Relaxed surfaces of SiReAlAu3 (P4/nmm)

Miller indices refer to the conventional cell with roughly a = 3.1 Å, c = 19.0 Å. A slab's termination, or an adsorbate's site, needn't be the most stable one. Unless it was free, the lattice is the bulk crystal's, which may come from another functional.

A (001) slab (4 Al, 12 Au, 4 Re and 4 Si atoms), relaxed in RPBE with the first 11 atoms held:
24
Lattice="3.167 0 0 0 6.3339 0 0 0 33.918" pbc="T T F"
Au 0.792 3.959 6.33
Au 2.375 2.224 7.848
Au 2.375 5.693 7.848
Au 0.792 0.792 9.743
Au 0.792 3.959 9.743
Au 2.375 2.375 11.718
Au 2.375 5.542 11.718
Al 0.792 0.792 13.212
Al 0.792 3.959 13.212
Re 2.375 2.375 14.781
Re 2.375 5.542 14.781
Si 0.792 0.792 15.943
Si 0.792 3.959 15.942
Si 2.375 2.374 17.335
Si 2.375 5.544 17.335
Re 0.792 0.792 18.493
Re 0.792 3.959 18.498
Al 2.375 2.395 20.064
Al 2.375 5.522 20.064
Au 0.792 0.792 21.544
Au 0.792 3.959 21.561
Au 2.375 2.507 23.532
Au 2.375 5.41 23.532
Au 0.792 0.792 25.105

A (001) slab with CO2H added as an adsorbate (8 Al, 24 Au, 1 C, 1 H, 2 O, 8 Re and 8 Si atoms), relaxed in RPBE with the first 26 atoms held:
52
Lattice="6.3339 0 0 0 6.3339 0 0 0 33.918" pbc="T T F"
Au 0.792 0.792 6.307
Au 3.959 0.792 6.307
Au 2.375 2.509 7.881
Au 5.542 2.509 7.881
Au 2.375 5.409 7.881
Au 5.542 5.409 7.881
Au 0.792 0.792 9.858
Au 3.959 0.792 9.858
Au 0.792 3.959 9.858
Au 3.959 3.959 9.858
Al 2.375 2.375 11.351
Al 5.542 2.375 11.351
Al 2.375 5.542 11.351
Al 5.542 5.542 11.351
Re 0.792 0.792 12.921
Re 3.959 0.792 12.921
Re 0.792 3.959 12.921
Re 3.959 3.959 12.921
Si 2.375 2.375 14.084
Si 5.542 2.375 14.084
Si 2.375 5.542 14.084
Si 5.542 5.542 14.084
Si 0.792 0.792 15.474
Si 3.959 0.792 15.474
Si 0.792 3.959 15.474
Si 3.959 3.959 15.474
Re 2.375 2.375 16.636
Re 5.543 2.375 16.636
Re 2.375 5.543 16.637
Re 5.543 5.543 16.637
Al 0.792 0.793 18.208
Al 3.959 0.79 18.196
Al 0.792 3.957 18.197
Al 3.959 3.96 18.191
Au 2.386 2.383 19.686
Au 5.531 2.383 19.686
Au 2.379 5.533 19.686
Au 5.538 5.533 19.686
Au 0.792 0.797 21.597
Au 0.792 3.945 21.647
Au 3.959 0.77 21.68
Au 3.959 3.963 21.699
Au 2.311 2.241 23.521
Au 5.607 2.241 23.521
Au 2.272 5.659 23.531
Au 5.645 5.659 23.531
Au 3.959 3.965 24.956
Au 0.792 3.968 25.351
C 0.792 3.414 27.37
O 0.792 2.254 27.701
H 0.792 5.282 27.827
O 0.792 4.419 28.285

A (001) slab with CO2H added as an adsorbate (8 Al, 24 Au, 1 C, 1 H, 2 O, 8 Re and 8 Si atoms), relaxed in RPBE with the first 26 atoms held:
52
Lattice="6.3339 0 0 0 6.3339 0 0 0 33.918" pbc="T T F"
Au 0.792 0.792 6.307
Au 3.959 0.792 6.307
Au 2.375 2.509 7.881
Au 5.542 2.509 7.881
Au 2.375 5.409 7.881
Au 5.542 5.409 7.881
Au 0.792 0.792 9.858
Au 3.959 0.792 9.858
Au 0.792 3.959 9.858
Au 3.959 3.959 9.858
Al 2.375 2.375 11.351
Al 5.542 2.375 11.351
Al 2.375 5.542 11.351
Al 5.542 5.542 11.351
Re 0.792 0.792 12.921
Re 3.959 0.792 12.921
Re 0.792 3.959 12.921
Re 3.959 3.959 12.921
Si 2.375 2.375 14.084
Si 5.542 2.375 14.084
Si 2.375 5.542 14.084
Si 5.542 5.542 14.084
Si 0.792 0.792 15.474
Si 3.959 0.792 15.474
Si 0.792 3.959 15.474
Si 3.959 3.959 15.474
Re 2.375 2.375 16.637
Re 5.543 2.374 16.636
Re 2.375 5.542 16.637
Re 5.543 5.543 16.636
Al 0.796 0.791 18.206
Al 3.956 0.792 18.196
Al 0.788 3.958 18.198
Al 3.963 3.958 18.19
Au 2.385 2.389 19.687
Au 5.537 2.371 19.68
Au 2.385 5.527 19.688
Au 5.537 5.546 19.681
Au 0.799 0.789 21.613
Au 0.763 3.956 21.633
Au 3.965 0.789 21.666
Au 3.983 3.957 21.691
Au 2.31 2.275 23.487
Au 5.609 2.263 23.535
Au 2.307 5.633 23.488
Au 5.61 5.649 23.536
Au 3.894 3.957 25.028
Au 0.968 3.954 25.373
C 6.324 3.92 27.203
O 5.098 3.928 27.295
H 1.659 3.885 28.119
O 0.711 3.888 28.353

A (001) slab with CO2H added as an adsorbate (8 Al, 24 Au, 1 C, 1 H, 2 O, 8 Re and 8 Si atoms), relaxed in RPBE with the first 26 atoms held:
52
Lattice="6.3339 0 0 0 6.3339 0 0 0 33.918" pbc="T T F"
Au 0.792 0.792 6.307
Au 3.959 0.792 6.307
Au 2.375 2.509 7.881
Au 5.542 2.509 7.881
Au 2.375 5.409 7.881
Au 5.542 5.409 7.881
Au 0.792 0.792 9.858
Au 3.959 0.792 9.858
Au 0.792 3.959 9.858
Au 3.959 3.959 9.858
Al 2.375 2.375 11.351
Al 5.542 2.375 11.351
Al 2.375 5.542 11.351
Al 5.542 5.542 11.351
Re 0.792 0.792 12.921
Re 3.959 0.792 12.921
Re 0.792 3.959 12.921
Re 3.959 3.959 12.921
Si 2.375 2.375 14.084
Si 5.542 2.375 14.084
Si 2.375 5.542 14.084
Si 5.542 5.542 14.084
Si 0.792 0.792 15.474
Si 3.959 0.792 15.474
Si 0.792 3.959 15.474
Si 3.959 3.959 15.474
Re 2.375 2.373 16.637
Re 5.542 2.376 16.639
Re 2.375 5.544 16.637
Re 5.542 5.541 16.639
Al 0.785 0.791 18.201
Al 3.966 0.791 18.201
Al 0.801 3.958 18.191
Al 3.949 3.958 18.191
Au 2.375 2.368 19.683
Au 5.542 2.4 19.684
Au 2.375 5.548 19.683
Au 5.542 5.516 19.684
Au 0.77 0.788 21.625
Au 3.981 0.788 21.625
Au 0.817 3.956 21.682
Au 3.934 3.956 21.682
Au 2.375 2.228 23.504
Au 5.542 2.268 23.497
Au 5.542 5.639 23.497
Au 2.375 5.683 23.506
Au 0.774 3.956 25.106
Au 3.976 3.956 25.106
O 1.22 3.902 27.297
O 3.53 3.902 27.297
C 2.375 3.889 27.82
H 2.375 3.86 28.931

A (001) slab with CO2H added as an adsorbate (8 Al, 24 Au, 1 C, 1 H, 2 O, 8 Re and 8 Si atoms), relaxed in RPBE with the first 22 atoms held:
52
Lattice="6.3339 0 0 0 6.3339 0 0 0 33.918" pbc="T T F"
Au 0.792 3.959 6.33
Au 3.959 3.959 6.33
Au 2.375 2.224 7.848
Au 5.542 2.224 7.848
Au 2.375 5.693 7.848
Au 5.542 5.693 7.848
Au 0.792 0.792 9.743
Au 3.959 0.792 9.743
Au 0.792 3.959 9.743
Au 3.959 3.959 9.743
Au 2.375 2.375 11.718
Au 5.542 2.375 11.718
Au 2.375 5.542 11.718
Au 5.542 5.542 11.718
Al 0.792 0.792 13.212
Al 3.959 0.792 13.212
Al 0.792 3.959 13.212
Al 3.959 3.959 13.212
Re 2.375 2.375 14.781
Re 5.542 2.375 14.781
Re 2.375 5.542 14.781
Re 5.542 5.542 14.781
Si 0.792 0.792 15.942
Si 3.959 0.792 15.942
Si 0.793 3.959 15.94
Si 3.958 3.959 15.94
Si 2.375 2.37 17.337
Si 5.542 2.377 17.335
Si 2.375 5.547 17.334
Si 5.542 5.54 17.335
Re 0.786 0.791 18.497
Re 3.964 0.791 18.497
Re 0.795 3.96 18.494
Re 3.956 3.96 18.494
Al 2.375 2.386 20.062
Al 5.542 2.419 20.056
Al 2.375 5.529 20.056
Al 5.542 5.498 20.066
Au 0.769 0.796 21.531
Au 3.981 0.796 21.531
Au 0.826 3.944 21.575
Au 3.924 3.944 21.575
Au 2.375 2.412 23.52
Au 5.542 2.473 23.514
Au 2.375 5.463 23.485
Au 5.542 5.488 23.459
Au 0.856 0.831 25.19
Au 3.894 0.831 25.19
O 0.362 0.065 27.23
O 4.389 0.065 27.23
C 5.542 6.223 27.723
H 5.542 5.847 28.769
